Relaxed structures: I4/mcm Zr2Si(101) on P6422 TaSi2(0001)

5 cells of Zr2Si(101) on 7 of TaSi2(0001), with [10-1] along [1-100]; the film is strained by +0.8% and −2.5% in the plane and +0.3% along its normal. The learned potential PET-MAD placed the film on the substrate, for up to three pairs of terminations. DFT then relaxed up to 6 Å on each side of the interface, with the rest of the substrate held and the rest of the film rigid, and the same atoms of each slab alone.

The interface (114 Si, 42 Ta and 60 Zr atoms), relaxed in r2SCAN+rVV10:
216
Lattice="0 8.2571 0 -16.6852 -4.1285 0 0 0 38.4" pbc="T T F"
Si -13.146 -0.725 7.264
Si -8.379 -0.725 7.264
Si -3.612 -0.725 7.264
Si -15.462 0.728 7.264
Si -10.694 0.728 7.264
Si -5.927 0.728 7.264
Si -1.16 0.728 7.264
Si -15.53 3.403 7.264
Si -10.762 3.403 7.264
Si -5.995 3.403 7.264
Si -1.228 3.403 7.264
Si -13.078 4.857 7.264
Si -8.311 4.857 7.264
Si -3.544 4.857 7.264
Ta -15.492 -2.064 7.372
Ta -10.725 -2.064 7.372
Ta -13.109 2.064 7.372
Ta -8.341 2.064 7.372
Ta -3.574 2.064 7.372
Ta -5.958 6.193 7.372
Ta -1.191 6.193 7.372
Si -11.919 -2.821 9.468
Si -14.298 -1.311 9.467
Si -9.531 -1.311 9.467
Ta -11.919 0 9.464
Ta -7.152 0 9.464
Ta -2.385 0 9.464
Si -14.303 1.307 9.468
Si -9.536 1.307 9.468
Si -4.768 1.307 9.468
Si -0.001 1.307 9.468
Si -16.682 2.818 9.467
Si -11.915 2.818 9.467
Si -7.148 2.818 9.467
Si -2.38 2.818 9.467
Ta -14.303 4.128 9.464
Ta -9.536 4.128 9.464
Ta -4.768 4.128 9.464
Ta -0.001 4.128 9.464
Si -7.152 5.436 9.468
Si -2.385 5.436 9.468
Si -4.764 6.946 9.467
Si -15.546 -3.463 11.635
Ta -13.11 -2.064 11.631
Ta -8.343 -2.064 11.631
Si -15.443 -0.662 11.633
Si -10.675 -0.662 11.633
Si -5.908 -0.662 11.633
Si -13.162 0.665 11.635
Si -8.395 0.665 11.635
Si -3.627 0.665 11.635
Ta -15.494 2.064 11.631
Ta -10.726 2.064 11.631
Ta -5.959 2.064 11.631
Ta -1.192 2.064 11.631
Si -13.059 3.466 11.633
Si -8.292 3.466 11.633
Si -3.525 3.466 11.633
Si -10.778 4.794 11.635
Si -6.011 4.794 11.635
Si -1.244 4.794 11.635
Ta -3.576 6.193 11.631
Si -1.141 7.595 11.633
Ta -15.49 -2.064 13.828
Ta -10.732 -2.059 13.82
Si -13.179 -0.652 13.816
Si -3.667 -0.657 13.818
Si -8.381 -0.639 13.828
Si -1.124 0.642 13.785
Si -15.412 0.654 13.805
Si -10.657 0.662 13.825
Si -5.917 0.658 13.84
Ta -13.122 2.066 13.83
Ta -8.339 2.075 13.825
Ta -3.575 2.062 13.83
Si -15.558 3.469 13.817
Si -10.793 3.479 13.818
Si -6.013 3.479 13.839
Si -1.276 3.476 13.806
Si -13.034 4.787 13.817
Si -8.271 4.792 13.825
Si -3.543 4.766 13.815
Ta -5.957 6.2 13.832
Ta -1.189 6.19 13.816
Ta -16.65 -0.045 15.926
Ta -2.361 -0.028 15.929
Si -9.516 -1.262 15.976
Ta -11.964 0.019 15.967
Si -9.556 1.305 16.026
Si -4.79 1.335 16.026
Si -0.048 1.299 15.978
Si -16.648 2.792 16.043
Si -11.911 2.833 16.01
Si -7.144 2.846 16.038
Ta -14.281 4.12 15.963
Ta -9.552 4.152 15.976
Si -7.139 5.436 16.039
Si -2.452 5.465 15.954
Si -11.951 -2.811 16.058
Si -14.273 -1.327 16.064
Ta -7.146 0.028 16.06
Si -14.344 1.315 16.08
Si -2.361 2.802 16.052
Ta -4.744 4.121 16.054
Si -4.781 6.956 16.069
Si -1.17 4.898 17.898
Si -15.566 -3.467 18.02
Ta -8.375 -1.978 18.117
Si -10.716 -0.78 18.069
Si -3.479 0.71 18.057
Ta -10.748 2.109 18.153
Ta -6.01 2.107 18.215
Si -8.419 3.325 18.152
Ta -3.535 6.217 18.217
Si -1.188 7.569 18.182
Ta -13.092 -2.028 18.301
Si -15.568 -0.678 18.251
Si -13.163 0.701 18.325
Ta -1.188 2.014 18.286
Si -13.116 3.461 18.346
Si -10.639 4.871 18.284
Si -8.431 0.77 18.397
Ta -15.515 2.074 18.37
Si -3.516 3.407 18.405
Si -5.877 4.928 18.352
Si -6.036 -0.75 18.459
Zr -11.325 0.371 20.341
Zr -4.567 0.536 20.346
Zr -7.737 4.57 20.34
Zr -1.428 4.615 20.315
Zr -14.629 -3.606 20.394
Si -10.039 -2.128 20.502
Si -13.665 2.11 20.517
Zr -14.599 -0.365 20.748
Si -6.88 2.021 20.721
Si -0.226 2.124 20.735
Zr -11.452 3.768 20.658
Si -3.608 6.25 20.814
Zr -7.834 -0.509 20.885
Zr -4.697 3.776 20.865
Zr -1.341 7.877 20.852
Zr -12.438 -2.002 22.195
Zr -9.191 2.123 22.211
Zr -15.839 2.159 22.24
Zr -2.498 2.156 22.315
Zr -5.818 6.251 22.41
Si -0.152 3.736 22.628
Si -10.101 -0.432 22.65
Si -3.491 -0.405 22.702
Si -13.522 3.726 22.676
Si -6.837 3.66 22.718
Zr -12.476 1.165 22.982
Zr -15.819 -2.94 23.073
Zr -5.784 1.148 23.113
Zr -9.132 5.262 23.07
Zr -2.451 5.303 23.093
Zr -14.567 -0.381 24.329
Zr -11.246 3.721 24.324
Zr -1.225 7.881 24.346
Zr -7.912 -0.409 24.359
Zr -4.571 3.739 24.372
Si -13.506 -2.922 24.705
Si -10.178 1.188 24.699
Si -0.149 5.354 24.729
Si -3.491 1.218 24.761
Si -6.859 5.311 24.767
Zr -11.241 -1.345 25.069
Zr -14.574 2.796 25.092
Zr -7.916 2.772 25.112
Zr -1.222 2.811 25.1
Zr -4.565 6.92 25.128
Zr -15.796 -2.889 26.419
Zr -12.459 1.24 26.419
Zr -5.785 1.24 26.419
Zr -9.122 5.368 26.419
Zr -2.448 5.368 26.419
Si -13.52 -1.3 26.801
Si -6.846 -1.3 26.801
Si -10.183 2.829 26.801
Si -3.509 2.829 26.801
Si -0.172 6.957 26.801
Zr -15.787 0.292 27.187
Zr -9.113 0.292 27.187
Zr -2.439 0.292 27.187
Zr -12.45 4.421 27.187
Zr -5.776 4.421 27.187
Zr -11.254 -1.26 28.495
Zr -14.591 2.868 28.495
Zr -7.917 2.868 28.495
Zr -1.243 2.868 28.495
Zr -4.58 6.997 28.495
Si -13.526 0.324 28.865
Si -6.852 0.324 28.865
Si -0.178 0.324 28.865
Si -10.189 4.453 28.865
Si -3.515 4.453 28.865
Zr -14.564 -2.226 29.284
Zr -11.227 1.902 29.284
Zr -4.553 1.902 29.284
Zr -7.89 6.031 29.284
Zr -1.216 6.031 29.284
Zr -15.767 0.267 30.486
Zr -9.093 0.266 30.486
Zr -2.419 0.267 30.486
Zr -12.43 4.395 30.486
Zr -5.756 4.395 30.486
Si -10.235 -2.234 30.967
Si -13.572 1.895 30.967
Si -6.898 1.895 30.967
Si -0.224 1.895 30.967
Si -3.561 6.023 30.967
Zr -12.449 -0.6 31.194
Zr -5.775 -0.6 31.194
Zr -15.786 3.528 31.194
Zr -9.112 3.528 31.194
Zr -2.438 3.528 31.194

The slab of P6422 TaSi2(0001) alone (84 Si and 42 Ta atoms), relaxed in r2SCAN+rVV10:
126
Lattice="0 8.2571 0 -16.6852 -4.1285 0 0 0 24" pbc="T T F"
Si -13.146 -0.725 6.539
Si -8.379 -0.725 6.539
Si -3.612 -0.725 6.539
Si -15.462 0.728 6.539
Si -10.694 0.728 6.539
Si -5.927 0.728 6.539
Si -1.16 0.728 6.539
Si -15.53 3.403 6.539
Si -10.762 3.403 6.539
Si -5.995 3.403 6.539
Si -1.228 3.403 6.539
Si -13.078 4.857 6.539
Si -8.311 4.857 6.539
Si -3.544 4.857 6.539
Ta -15.492 -2.064 6.647
Ta -10.725 -2.064 6.647
Ta -13.109 2.064 6.647
Ta -8.341 2.064 6.647
Ta -3.574 2.064 6.647
Ta -5.958 6.193 6.647
Ta -1.191 6.193 6.647
Si -11.919 -2.821 8.743
Si -14.298 -1.311 8.742
Si -9.531 -1.311 8.742
Ta -11.919 0 8.739
Ta -7.152 0 8.739
Ta -2.385 0 8.739
Si -14.303 1.307 8.743
Si -9.536 1.307 8.743
Si -4.768 1.307 8.743
Si -0.001 1.307 8.743
Si -16.682 2.818 8.742
Si -11.915 2.818 8.742
Si -7.148 2.818 8.742
Si -2.38 2.818 8.742
Ta -14.303 4.128 8.739
Ta -9.536 4.128 8.739
Ta -4.768 4.128 8.739
Ta -0.001 4.128 8.739
Si -7.152 5.436 8.743
Si -2.385 5.436 8.743
Si -4.764 6.946 8.742
Si -15.546 -3.463 10.91
Ta -13.11 -2.064 10.906
Ta -8.343 -2.064 10.906
Si -15.443 -0.662 10.908
Si -10.675 -0.662 10.908
Si -5.908 -0.662 10.908
Si -13.162 0.665 10.91
Si -8.395 0.665 10.91
Si -3.627 0.665 10.91
Ta -15.494 2.064 10.906
Ta -10.726 2.064 10.906
Ta -5.959 2.064 10.906
Ta -1.192 2.064 10.906
Si -13.059 3.466 10.908
Si -8.292 3.466 10.908
Si -3.525 3.466 10.908
Si -10.778 4.794 10.91
Si -6.011 4.794 10.91
Si -1.244 4.794 10.91
Ta -3.576 6.193 10.906
Si -1.141 7.595 10.908
Ta -15.493 -2.055 13.092
Ta -10.725 -2.062 13.093
Si -13.159 -0.652 13.104
Si -8.393 -0.667 13.099
Si -3.634 -0.663 13.096
Si -15.438 0.667 13.096
Si -10.679 0.666 13.109
Si -5.904 0.653 13.105
Si -1.131 0.664 13.099
Ta -13.111 2.076 13.09
Ta -8.344 2.056 13.092
Ta -3.573 2.064 13.092
Si -15.553 3.475 13.103
Si -10.775 3.464 13.11
Si -6.018 3.461 13.095
Si -1.256 3.469 13.114
Si -13.055 4.799 13.094
Si -8.294 4.784 13.107
Si -3.513 4.787 13.113
Ta -5.96 6.184 13.091
Ta -1.196 6.194 13.089
Si -11.928 -2.821 15.287
Si -9.521 -1.296 15.293
Si -14.307 -1.245 15.281
Ta -16.682 0.023 15.288
Ta -11.92 0.011 15.307
Ta -7.152 -0.01 15.294
Ta -2.382 -0.003 15.268
Si -14.31 1.339 15.285
Si -9.54 1.269 15.309
Si -4.742 1.269 15.294
Si -0.002 1.328 15.297
Si -7.146 2.797 15.287
Si -2.381 2.815 15.329
Si -11.925 2.872 15.307
Ta -14.3 4.145 15.277
Ta -9.534 4.124 15.31
Ta -4.772 4.099 15.283
Si -7.146 5.374 15.286
Si -2.384 5.43 15.318
Si -4.758 6.923 15.288
Si -0.021 6.98 15.293
Ta -13.076 -1.922 17.357
Ta -6.012 1.884 17.362
Ta -10.738 2.082 17.381
Ta -1.116 2.134 17.408
Ta -15.448 2.239 17.368
Ta -8.355 6.084 17.368
Ta -3.652 6.084 17.396
Si -15.419 -3.282 17.516
Si -5.967 -0.875 17.487
Si -10.614 -0.757 17.549
Si -13.167 0.869 17.506
Si -8.282 3.317 17.525
Si -15.422 -0.584 17.589
Si -8.414 0.661 17.588
Si -3.425 0.734 17.605
Si -13.111 3.577 17.624
Si -6.021 4.674 17.6
Si -10.834 4.85 17.555
Si -1.404 7.515 17.627
Si -3.888 3.438 17.708
Si -0.836 4.776 17.744

The strained slab of I4/mcm Zr2Si(101) alone (30 Si and 60 Zr atoms), relaxed in r2SCAN+rVV10:
90
Lattice="0 8.2571 0 -16.6852 -4.1285 0 0 0 24" pbc="T T F"
Zr -14.543 -3.598 6.572
Zr -11.206 0.53 6.572
Zr -4.532 0.53 6.572
Zr -7.869 4.659 6.572
Zr -1.195 4.659 6.572
Si -10.14 -2.011 6.807
Si -13.477 2.117 6.806
Si -6.803 2.118 6.807
Si -0.129 2.118 6.807
Si -3.466 6.246 6.807
Zr -14.598 -0.384 7.269
Zr -7.924 -0.384 7.269
Zr -11.261 3.745 7.269
Zr -4.587 3.745 7.269
Zr -1.25 7.873 7.269
Zr -12.459 -2.009 8.477
Zr -15.796 2.12 8.477
Zr -9.122 2.12 8.478
Zr -2.448 2.12 8.477
Zr -5.785 6.248 8.477
Si -10.156 -0.436 8.905
Si -3.482 -0.436 8.906
Si -13.493 3.692 8.905
Si -6.819 3.692 8.905
Si -0.145 3.692 8.905
Zr -15.769 -2.977 9.267
Zr -12.432 1.151 9.267
Zr -5.758 1.151 9.267
Zr -9.095 5.28 9.267
Zr -2.421 5.28 9.266
Zr -14.568 -0.381 10.581
Zr -7.894 -0.381 10.581
Zr -11.231 3.748 10.581
Zr -4.557 3.748 10.581
Zr -1.22 7.876 10.581
Si -13.501 -2.924 10.959
Si -10.164 1.205 10.959
Si -3.49 1.205 10.959
Si -6.827 5.333 10.959
Si -0.153 5.333 10.959
Zr -11.225 -1.325 11.353
Zr -14.562 2.803 11.353
Zr -7.888 2.803 11.353
Zr -1.214 2.803 11.353
Zr -4.551 6.932 11.353
Zr -15.792 -2.891 12.65
Zr -12.455 1.238 12.65
Zr -5.781 1.238 12.65
Zr -9.118 5.366 12.65
Zr -2.444 5.366 12.65
Si -13.516 -1.302 13.032
Si -6.841 -1.302 13.032
Si -10.178 2.827 13.032
Si -3.504 2.827 13.032
Si -0.167 6.955 13.032
Zr -15.783 0.29 13.418
Zr -9.109 0.29 13.418
Zr -2.435 0.29 13.418
Zr -12.446 4.419 13.418
Zr -5.772 4.419 13.418
Zr -11.25 -1.262 14.726
Zr -14.587 2.866 14.726
Zr -7.913 2.866 14.726
Zr -1.239 2.866 14.726
Zr -4.576 6.995 14.726
Si -13.522 0.322 15.096
Si -6.848 0.322 15.096
Si -0.174 0.322 15.096
Si -10.185 4.451 15.096
Si -3.511 4.451 15.096
Zr -14.56 -2.228 15.515
Zr -11.223 1.9 15.515
Zr -4.549 1.9 15.515
Zr -7.886 6.029 15.515
Zr -1.212 6.029 15.515
Zr -15.763 0.264 16.717
Zr -9.089 0.264 16.717
Zr -2.415 0.264 16.717
Zr -12.426 4.393 16.717
Zr -5.752 4.393 16.717
Si -10.231 -2.236 17.198
Si -13.568 1.892 17.198
Si -6.894 1.892 17.198
Si -0.22 1.892 17.198
Si -3.557 6.021 17.198
Zr -12.444 -0.602 17.425
Zr -5.77 -0.602 17.425
Zr -15.781 3.526 17.425
Zr -9.107 3.526 17.425
Zr -2.433 3.526 17.425
